Relaxed structures: Pm-3m BaSnO3(110) on Pnma ScAlO3(100)

3 cells of BaSnO3(110) on 2 of ScAlO3(100), with [1-11] along [010]; the film is strained by +0.6% and −2.5% in the plane and +0.7% along its normal. The learned potential PET-MAD placed the film on the substrate, for up to three pairs of terminations. DFT then relaxed up to 6 Å on each side of the interface, with the rest of the substrate held and the rest of the film rigid, and the same atoms of each slab alone.

The interface (28 Al, 21 Ba, 147 O, 28 Sc and 21 Sn atoms), relaxed in r2SCAN+rVV10:
245
Lattice="0 7.1831 0 -9.8511 0 0 0 0 51.84" pbc="T T F"
O -6.587 0.16 6.752
O -1.662 0.16 6.752
O -6.588 3.433 6.752
O -1.662 3.433 6.752
O -9.313 1.796 7.284
O -4.387 1.796 7.284
Sc -7.237 5.389 7.352
Sc -2.312 5.389 7.352
Al -5.029 0.117 7.703
Al -0.103 0.117 7.703
Al -5.029 3.475 7.703
Al -0.103 3.475 7.703
O -5.275 5.387 7.676
O -0.35 5.387 7.676
Sc -7.366 1.797 7.754
Sc -2.44 1.797 7.754
O -8.371 4.022 8.588
O -3.446 4.022 8.588
O -8.371 6.753 8.589
O -3.446 6.753 8.589
O -5.847 0.423 9.272
O -0.922 0.423 9.272
O -5.848 3.168 9.27
O -0.923 3.168 9.27
Sc -9.699 5.387 9.839
Sc -4.773 5.387 9.839
O -7.997 1.795 9.937
O -3.072 1.795 9.937
Al -7.401 0.029 10.192
Al -2.476 0.029 10.192
Al -7.402 3.563 10.192
Al -2.476 3.563 10.192
O -6.807 5.386 10.366
O -1.881 5.386 10.366
Sc -5.026 1.796 10.6
Sc -0.1 1.796 10.6
O -8.893 4.037 11.235
O -3.967 4.037 11.235
O -8.892 6.739 11.235
O -3.966 6.739 11.235
O -6.447 0.435 11.8
O -1.522 0.435 11.8
O -6.447 3.157 11.8
O -1.522 3.157 11.8
Sc -7.492 5.387 12.453
Sc -2.567 5.387 12.453
O -9.266 1.796 12.593
O -4.34 1.796 12.593
Al -4.926 0 12.818
Al 0 0 12.818
Al -4.926 3.592 12.818
Al 0 3.592 12.818
O -5.511 5.387 13.043
O -0.585 5.387 13.043
Sc -7.285 1.796 13.183
Sc -2.359 1.796 13.183
O -8.329 4.026 13.836
O -3.404 4.026 13.836
O -8.329 6.748 13.836
O -3.404 6.748 13.836
O -5.867 0.435 14.412
O -0.941 0.435 14.412
O -5.867 3.157 14.412
O -0.941 3.157 14.412
Sc -9.747 5.387 15.065
Sc -4.822 5.387 15.065
O -7.973 1.796 15.205
O -3.048 1.796 15.205
Al -7.388 0 15.43
Al -2.463 0 15.43
Al -7.388 3.592 15.43
Al -2.463 3.592 15.43
O -6.803 5.387 15.655
O -1.878 5.387 15.655
Sc -5.029 1.796 15.795
Sc -0.104 1.796 15.795
O -8.91 4.026 16.448
O -3.984 4.026 16.448
O -8.91 6.748 16.448
O -3.984 6.748 16.448
O -6.447 0.435 17.024
O -1.522 0.435 17.024
O -6.447 3.157 17.024
O -1.522 3.157 17.024
Sc -7.492 5.387 17.677
Sc -2.567 5.387 17.677
O -9.266 1.796 17.817
O -4.34 1.796 17.817
Al -4.926 0 18.042
Al 0 0 18.042
Al -4.926 3.592 18.042
Al 0 3.592 18.042
O -5.511 5.387 18.267
O -0.585 5.387 18.267
Sc -7.285 1.796 18.407
Sc -2.359 1.796 18.407
O -8.329 4.026 19.059
O -3.404 4.026 19.059
O -8.329 6.748 19.059
O -3.404 6.748 19.059
O -5.874 0.447 19.63
O -0.937 0.428 19.643
O -5.879 3.131 19.611
O -0.909 3.159 19.661
Sc -9.776 5.351 20.269
Sc -4.797 5.412 20.286
O -7.987 1.8 20.448
O -3.036 1.802 20.442
Al -7.377 3.604 20.628
Al -7.4 7.179 20.629
Al -2.444 3.602 20.651
Al -2.451 7.166 20.659
O -6.784 5.402 20.822
O -1.885 5.372 20.886
Sc -5.014 1.786 21
Sc -0.101 1.716 21.11
O -3.991 4.029 21.625
O -8.907 6.648 21.634
O -4 6.805 21.659
O -8.855 4.034 21.788
O -1.498 0.411 22.246
O -1.428 3.049 22.219
O -6.44 3.264 22.196
O -6.528 0.404 22.267
Sc -7.323 5.448 22.851
O -4.492 1.799 23.016
Sc -2.774 5.465 22.953
O -9.184 1.499 23.139
Al -0.134 3.819 23.176
Al -9.809 6.95 23.219
Al -4.886 3.666 23.282
Al -5.028 0.089 23.423
Sc -2.513 1.774 23.473
Sc -7.258 1.935 23.512
O -0.858 5.407 23.462
O -5.433 5.496 23.474
O -3.245 3.814 24.081
O -8.461 6.201 24.402
O -3.422 6.889 24.358
O -5.988 3.358 24.659
O -9.248 3.485 24.72
O -6.233 0.773 24.849
O -1.442 1.359 25.058
Sn -9.022 4.803 26.219
Sn -2.465 0.082 26.256
Sn -5.773 2.302 26.337
Ba -5.774 5.813 26.301
O -0.887 5.939 26.347
Ba -9.054 1.22 26.364
O -3.978 1.415 26.474
Ba -2.41 3.611 26.474
O -7.452 3.533 26.708
O -3.374 5.991 27.626
O -8.219 6.056 27.642
O -4.896 3.613 27.727
O -0.07 3.612 27.739
O -6.507 1.098 27.774
O -1.601 1.129 27.848
O -9.005 1.205 29.232
Ba -4.096 1.195 29.232
Sn -0.815 2.393 29.242
Sn -4.117 4.788 29.225
O -5.768 5.95 29.248
Ba -0.822 5.988 29.201
Sn -7.387 7.167 29.228
Ba -7.397 3.578 29.267
O -2.467 3.61 29.274
O -6.568 1.191 30.691
O -1.643 1.191 30.691
O -4.927 3.585 30.691
O -0.001 3.585 30.691
O -8.21 5.98 30.691
O -3.285 5.98 30.691
Ba -9.031 1.191 32.16
O -4.106 1.191 32.16
Sn -5.747 2.388 32.16
O -7.389 3.585 32.16
Ba -2.464 3.585 32.16
Sn -9.031 4.782 32.16
Ba -5.747 5.98 32.16
O -0.822 5.98 32.16
Sn -2.464 7.177 32.16
O -6.568 1.191 33.627
O -1.643 1.191 33.627
O -4.927 3.585 33.627
O -0.001 3.585 33.627
O -8.21 5.98 33.627
O -3.285 5.98 33.627
O -9.031 1.191 35.096
Ba -4.106 1.191 35.096
Sn -0.822 2.388 35.096
Ba -7.389 3.585 35.096
O -2.464 3.585 35.096
Sn -4.106 4.782 35.096
O -5.747 5.98 35.096
Ba -0.822 5.98 35.096
Sn -7.389 7.177 35.096
O -6.568 1.191 36.564
O -1.643 1.191 36.564
O -4.927 3.585 36.564
O -0.001 3.585 36.564
O -8.21 5.98 36.564
O -3.285 5.98 36.564
Ba -9.031 1.191 38.032
O -4.106 1.191 38.032
Sn -5.747 2.388 38.032
O -7.389 3.585 38.032
Ba -2.464 3.585 38.032
Sn -9.031 4.782 38.032
Ba -5.747 5.98 38.032
O -0.822 5.98 38.032
Sn -2.464 7.177 38.032
O -6.568 1.191 39.5
O -1.643 1.191 39.5
O -4.927 3.585 39.5
O -0.001 3.585 39.5
O -8.21 5.98 39.5
O -3.285 5.98 39.5
Ba -4.125 1.171 40.932
Ba -7.409 3.565 40.932
Ba -0.841 5.959 40.932
O -9.021 1.2 40.976
Sn -0.821 2.384 40.976
O -2.454 3.594 40.976
Sn -4.105 4.778 40.976
O -5.738 5.988 40.976
Sn -7.389 7.173 40.976
O -1.714 1.089 42.27
O -4.997 3.483 42.27
O -8.281 5.877 42.27
O -6.632 1.092 42.585
O -0.065 3.486 42.585
O -3.348 5.881 42.585
Sn -2.423 0.042 43.838
Sn -5.706 2.437 43.838
Sn -8.99 4.831 43.838
O -4.288 0.928 43.977
O -7.572 3.322 43.977
O -1.005 5.717 43.977
Ba -9.077 1.057 44.07
Ba -2.51 3.452 44.07
Ba -5.793 5.846 44.07
O -1.562 1.264 45.089
O -4.846 3.659 45.089
O -8.13 6.053 45.089

The strained slab of Pm-3m BaSnO3(110) alone (21 Ba, 63 O and 21 Sn atoms), relaxed in r2SCAN+rVV10:
105
Lattice="0 7.1831 0 -9.8511 0 0 0 0 33.6" pbc="T T F"
O -1.546 1.234 6.811
O -4.83 3.628 6.811
O -8.113 6.023 6.811
Ba -9.051 1.046 7.81
Ba -2.484 3.441 7.811
Ba -5.768 5.835 7.811
O -4.254 0.923 7.941
O -7.537 3.318 7.941
O -0.97 5.713 7.941
Sn -2.4 0.023 8.063
Sn -5.684 2.418 8.063
Sn -8.967 4.812 8.063
O -6.607 1.079 9.319
O -0.04 3.473 9.319
O -3.323 5.868 9.319
O -1.688 1.07 9.628
O -4.971 3.465 9.628
O -8.255 5.859 9.628
O -9.001 1.177 10.929
Sn -0.799 2.364 10.916
O -2.433 3.571 10.929
Sn -4.083 4.758 10.916
O -5.717 5.965 10.928
Sn -7.366 7.152 10.916
Ba -4.102 1.147 10.958
Ba -7.385 3.541 10.958
Ba -0.818 5.936 10.958
O -6.547 1.167 12.396
O -1.622 1.167 12.396
O -9.831 3.562 12.396
O -4.905 3.562 12.396
O -8.189 5.956 12.396
O -3.264 5.956 12.396
Ba -9.01 1.167 13.864
O -4.085 1.167 13.864
Sn -5.726 2.365 13.864
O -7.368 3.562 13.864
Ba -2.443 3.562 13.864
Sn -9.01 4.759 13.864
Ba -5.726 5.956 13.864
O -0.801 5.956 13.864
Sn -2.443 7.153 13.864
O -6.547 1.167 15.332
O -1.622 1.167 15.332
O -9.831 3.562 15.332
O -4.905 3.562 15.332
O -8.189 5.956 15.332
O -3.264 5.956 15.332
O -9.01 1.167 16.8
Ba -4.085 1.167 16.8
Sn -0.801 2.365 16.8
Ba -7.368 3.562 16.8
O -2.443 3.562 16.8
Sn -4.085 4.759 16.8
O -5.726 5.956 16.8
Ba -0.801 5.956 16.8
Sn -7.368 7.153 16.8
O -6.547 1.167 18.268
O -1.622 1.167 18.268
O -9.831 3.562 18.268
O -4.905 3.562 18.268
O -8.189 5.956 18.268
O -3.264 5.956 18.268
Ba -9.01 1.167 19.736
O -4.085 1.167 19.736
Sn -5.726 2.365 19.736
O -7.368 3.562 19.736
Ba -2.443 3.562 19.736
Sn -9.01 4.759 19.736
Ba -5.726 5.956 19.736
O -0.801 5.956 19.736
Sn -2.443 7.153 19.736
O -6.547 1.167 21.204
O -1.622 1.167 21.204
O -9.831 3.562 21.204
O -4.905 3.562 21.204
O -8.189 5.956 21.204
O -3.264 5.956 21.204
Ba -4.104 1.147 22.636
Ba -7.388 3.542 22.636
Ba -0.82 5.936 22.636
O -9 1.176 22.681
Sn -0.8 2.36 22.68
O -2.433 3.571 22.681
Sn -4.084 4.755 22.68
O -5.716 5.965 22.681
Sn -7.367 7.149 22.68
O -1.692 1.065 23.974
O -4.976 3.46 23.974
O -8.26 5.854 23.974
O -6.611 1.069 24.289
O -0.043 3.463 24.289
O -3.327 5.857 24.289
Sn -2.401 0.019 25.542
Sn -5.685 2.413 25.542
Sn -8.969 4.808 25.542
O -4.267 0.905 25.681
O -7.551 3.299 25.681
O -0.984 5.693 25.681
Ba -9.056 1.034 25.774
Ba -2.488 3.428 25.774
Ba -5.772 5.822 25.774
O -1.541 1.241 26.794
O -4.825 3.635 26.794
O -8.108 6.03 26.794
